Relaxed structures from a DFT study of the aqueous equilibrium [Au(H2O)4]³⁺ + C6H5N3 ⇌ [Au(C6H5N3)(H2O)3]³⁺ + H2O; ligand, in any protonation state: benzotriazole

They can include metastable forms and fragments. Learned potentials proposed many of the starting structures.

A dissolved species (1 Au, 6 C, 11 H, 3 N and 3 O atoms, charge +3, singlet), relaxed in B3LYP-D4 in a continuum of water:
24
pbc="F F F"
Au 1.001 -1.586 1.128
C -1.774 1.022 -0.523
C -2.142 2.104 -1.337
C -1.106 2.724 -2.016
C 0.245 2.292 -1.9
C 0.612 1.222 -1.1
C -0.435 0.594 -0.409
N -0.493 -0.467 0.466
N -1.705 -0.707 0.877
N -2.474 0.173 0.293
H -3.18 2.428 -1.421
H -1.329 3.574 -2.665
H 1.015 2.824 -2.463
H 1.643 0.881 -1.003
O 1.636 -0.116 2.353
O 0.481 -3.126 -0.062
O 2.499 -2.755 1.884
H -3.481 0.157 0.483
H 0.971 0.111 3.039
H 1.847 0.714 1.873
H 0.509 -2.892 -1.015
H -0.424 -3.461 0.125
H 2.785 -3.466 1.273
H 3.301 -2.244 2.12

A dissolved species (1 Au, 6 C, 11 H, 3 N and 3 O atoms, charge +3, singlet), relaxed in B3LYP-D4 in a continuum of water:
24
pbc="F F F"
Au -0.076 0.851 -2.013
C 0.753 -1.463 1.334
C 0.594 -1.805 2.686
C -0.27 -1.001 3.412
C -0.952 0.102 2.827
C -0.797 0.444 1.494
C 0.076 -0.368 0.756
N 0.489 -0.372 -0.559
N 1.322 -1.339 -0.815
N 1.488 -1.991 0.306
H 1.121 -2.652 3.125
H -0.436 -1.218 4.469
H -1.62 0.696 3.454
H -1.315 1.288 1.035
O -1.96 0.138 -1.964
O 1.758 1.677 -2.161
O -0.642 2.055 -3.565
H 2.115 -2.801 0.322
H -2.004 -0.827 -2.141
H -2.403 0.291 -1.101
H 2.449 1.036 -2.437
H 2.062 2.082 -1.32
H -0.156 2.905 -3.588
H -1.597 2.274 -3.556

A dissolved species (1 Au, 6 C, 11 H, 3 N and 3 O atoms, charge +3, singlet), relaxed in B3LYP-D4 in a continuum of water:
24
pbc="F F F"
Au -0.323 -0.935 -1.857
C -0.212 -0.081 2.208
C 0.124 0.721 3.309
C 0.813 1.887 3.016
C 1.16 2.25 1.684
C 0.829 1.462 0.594
C 0.129 0.282 0.887
N -0.374 -0.742 0.115
N -0.965 -1.656 0.827
N -0.875 -1.272 2.073
H -0.147 0.435 4.326
H 1.102 2.553 3.831
H 1.705 3.182 1.521
H 1.088 1.73 -0.431
O -2.337 -0.912 -1.842
O 1.689 -1.021 -1.754
O -0.295 -1.206 -3.88
H -1.282 -1.861 2.805
H -2.697 -0.025 -2.063
H -2.712 -1.544 -2.494
H 2.102 -0.13 -1.714
H 2.077 -1.483 -2.529
H 0.487 -0.802 -4.311
H -1.085 -0.833 -4.323

A dissolved species (1 Au, 6 C, 11 H, 3 N and 3 O atoms, charge +3, singlet), relaxed in B3LYP-D4 in a continuum of water:
24
pbc="F F F"
Au 2.143 -0.115 -0.129
C -1.756 0.581 1.114
C -3.148 0.492 0.96
C -3.585 -0.141 -0.193
C -2.684 -0.667 -1.16
C -1.309 -0.579 -1.012
C -0.864 0.062 0.153
N 0.384 0.346 0.663
N 0.326 0.965 1.805
N -0.944 1.112 2.081
H -3.832 0.898 1.705
H -4.658 -0.241 -0.37
H -3.093 -1.155 -2.047
H -0.608 -0.978 -1.747
O 3.953 -0.653 -0.909
O 2.535 1.807 -0.579
O 1.777 -2.043 0.342
H 3.884 -0.889 -1.858
H 2.628 2.378 0.214
H 2.561 -2.619 0.201
H -1.211 1.583 2.951
H 4.612 0.07 -0.849
H 1.046 -2.427 -0.19
H 1.845 2.214 -1.147

A dissolved species with 12 outer waters (1 Au, 6 C, 35 H, 3 N and 15 O atoms, charge +3, singlet), relaxed in B3LYP-D4 in a continuum of water:
60
pbc="F F F"
Au -0.187 -0.101 0.154
C 0.533 0.912 4.136
C 1.002 1.786 5.131
C 1.537 2.983 4.681
C 1.607 3.309 3.298
C 1.147 2.45 2.314
C 0.607 1.234 2.765
N 0.054 0.152 2.122
N -0.334 -0.761 2.968
N -0.054 -0.323 4.17
H 0.942 1.531 6.189
H 1.917 3.703 5.408
H 2.037 4.27 3.008
H 1.196 2.691 1.252
O -2.16 -0.303 0.467
O 1.785 0.143 -0.063
O -0.454 -0.356 -1.816
H -0.298 -0.92 5.009
H -2.702 0.439 0.005
H -2.531 -1.183 0.088
H 1.973 0.843 -0.829
H 2.214 -0.734 -0.384
H 0.431 -0.478 -2.353
H -0.973 0.487 -2.22
O -1.659 1.637 -2.685
H -1.066 2.392 -2.454
H -2.428 1.699 -2.07
O -0.669 -1.812 6.353
H -0.361 -2.732 6.305
H -1.625 -1.879 6.509
O 1.617 -0.788 -3.21
H 2.179 -1.309 -2.593
H 1.248 -1.436 -3.863
O -5.214 -0.65 -1.564
H -5.316 -0.765 -2.521
H -4.602 -1.366 -1.28
O 2.909 -1.943 -1.042
H 3.899 -1.926 -0.935
H 2.61 -2.811 -0.729
O 0.197 3.541 -1.968
H 0.299 4.317 -2.541
H 0.053 3.902 -1.077
O 2.256 1.719 -1.958
H 2.097 1.113 -2.706
H 1.541 2.401 -2.006
O 0.333 -2.639 -4.761
H -0.129 -2.293 -5.539
H -0.373 -2.829 -4.107
O -3.632 1.362 -0.806
H -4.318 0.712 -1.132
H -4.103 2.048 -0.308
O -3.257 -2.387 -0.563
H -3.471 -3.119 0.037
H -2.652 -2.754 -1.257
O -1.354 -2.943 -2.439
H -1.022 -2.05 -2.2
H -0.744 -3.558 -2.002
O 5.585 -1.858 -0.777
H 6.015 -1.482 -1.562
H 5.871 -1.288 -0.045
